Relaxed crystal structures

Hf5ON4 (I4/m), relaxed in r2SCAN:
{"group": "I4/m", "cell": {"a": 7.168, "c": 4.524}, "sites": [["Hf", "2b", 0, 0, 0.5], ["Hf", "8h", 0.313, 0.1048, 0], ["N", "8h", 0.2013, 0.3945, 0], ["O", "2a", 0, 0, 0]]}

Hf6Sn2O (Fm-3m), relaxed in r2SCAN:
{"group": "Fm-3m", "cell": {"a": 8.867}, "sites": [["Hf", "24e", 0.2567, 0, 0], ["Sn", "8c", 0.25, 0.25, 0.25], ["O", "4a", 0, 0, 0]]}

Hf6Tl2O (Fm-3m), relaxed in r2SCAN:
{"group": "Fm-3m", "cell": {"a": 8.896}, "sites": [["Hf", "24e", 0.2595, 0, 0], ["Tl", "8c", 0.25, 0.25, 0.25], ["O", "4a", 0, 0, 0]]}

Hf6Co2O (C2/m), relaxed in r2SCAN:
{"group": "C2/m", "cell": {"a": 10.914, "b": 3.235, "c": 8.753, "beta": 88.19}, "sites": [["Hf", "4i", 0.4295, 0, 0.2503], ["Hf", "4i", 0.1366, 0, 0.0597], ["Hf", "4i", 0.1377, 0, 0.4368], ["Co", "4i", 0.7421, 0, 0.2455], ["O", "2b", 0, 0.5, 0]]}

Hf3RhO (Cmcm), relaxed in PBEsol:
{"group": "Cmcm", "cell": {"a": 3.299, "b": 10.972, "c": 8.782}, "sites": [["Hf", "4c", 0, 0.4438, 0.25], ["Hf", "8f", 0, 0.1357, 0.0571], ["Rh", "4c", 0, 0.7484, 0.25], ["O", "4b", 0, 0.5, 0]]}

Hf5Mo3O (P4/mmm), relaxed in PBEsol:
{"group": "P4/mmm", "cell": {"a": 3.285, "c": 14.065}, "sites": [["O", "1a", 0, 0, 0], ["Hf", "1c", 0.5, 0.5, 0], ["Hf", "2g", 0, 0, 0.1567], ["Mo", "2h", 0.5, 0.5, 0.264], ["Hf", "2g", 0, 0, 0.3827], ["Mo", "1d", 0.5, 0.5, 0.5]]}

Hf5Tc3O (P4/mmm), relaxed in PBEsol:
{"group": "P4/mmm", "cell": {"a": 3.242, "c": 13.882}, "sites": [["O", "1a", 0, 0, 0], ["Hf", "1c", 0.5, 0.5, 0], ["Hf", "2g", 0, 0, 0.1592], ["Tc", "2h", 0.5, 0.5, 0.264], ["Hf", "2g", 0, 0, 0.3846], ["Tc", "1d", 0.5, 0.5, 0.5]]}

ScHf4Tc3O (P4/mmm), relaxed in r2SCAN:
{"group": "P4/mmm", "cell": {"a": 3.28, "c": 13.954}, "sites": [["O", "1a", 0, 0, 0], ["Sc", "1c", 0.5, 0.5, 0], ["Hf", "2g", 0, 0, 0.1606], ["Tc", "2h", 0.5, 0.5, 0.2605], ["Hf", "2g", 0, 0, 0.3853], ["Tc", "1d", 0.5, 0.5, 0.5]]}

ScHf4NbTc2O (P4/mmm), relaxed in r2SCAN:
{"group": "P4/mmm", "cell": {"a": 3.269, "c": 14.596}, "sites": [["O", "1a", 0, 0, 0], ["Sc", "1c", 0.5, 0.5, 0], ["Hf", "2g", 0, 0, 0.1531], ["Tc", "2h", 0.5, 0.5, 0.2536], ["Hf", "2g", 0, 0, 0.3662], ["Nb", "1d", 0.5, 0.5, 0.5]]}

ScHf4MoTc2O (P4/mmm), relaxed in r2SCAN:
{"group": "P4/mmm", "cell": {"a": 3.287, "c": 14.058}, "sites": [["O", "1a", 0, 0, 0], ["Sc", "1c", 0.5, 0.5, 0], ["Hf", "2g", 0, 0, 0.1589], ["Tc", "2h", 0.5, 0.5, 0.259], ["Hf", "2g", 0, 0, 0.3807], ["Mo", "1d", 0.5, 0.5, 0.5]]}

Hf2ZrTcO (P4/mmm), relaxed in PBEsol:
{"group": "P4/mmm", "cell": {"a": 3.253, "c": 7.479}, "sites": [["O", "1a", 0, 0, 0], ["Zr", "1c", 0.5, 0.5, 0], ["Hf", "2g", 0, 0, 0.2947], ["Tc", "1d", 0.5, 0.5, 0.5]]}

Hf2ZrMoO (P4/mmm), relaxed in r2SCAN:
{"group": "P4/mmm", "cell": {"a": 3.329, "c": 7.54}, "sites": [["O", "1a", 0, 0, 0], ["Zr", "1c", 0.5, 0.5, 0], ["Hf", "2g", 0, 0, 0.2944], ["Mo", "1d", 0.5, 0.5, 0.5]]}

Hf2ZrMoO (P4/mmm), relaxed in PBEsol:
{"group": "P4/mmm", "cell": {"a": 3.283, "c": 7.545}, "sites": [["O", "1a", 0, 0, 0], ["Zr", "1c", 0.5, 0.5, 0], ["Hf", "2g", 0, 0, 0.2928], ["Mo", "1d", 0.5, 0.5, 0.5]]}

Hf4Zr2Mo2ON (I4/mmm), relaxed in r2SCAN:
{"group": "I4/mmm", "cell": {"a": 4.708, "c": 15.12}, "sites": [["O", "2a", 0, 0, 0], ["N", "2b", 0, 0, 0.5], ["Zr", "4c", 0, 0.5, 0], ["Mo", "4d", 0, 0.5, 0.25], ["Hf", "4e", 0, 0, 0.1477], ["Hf", "4e", 0, 0, 0.354]]}
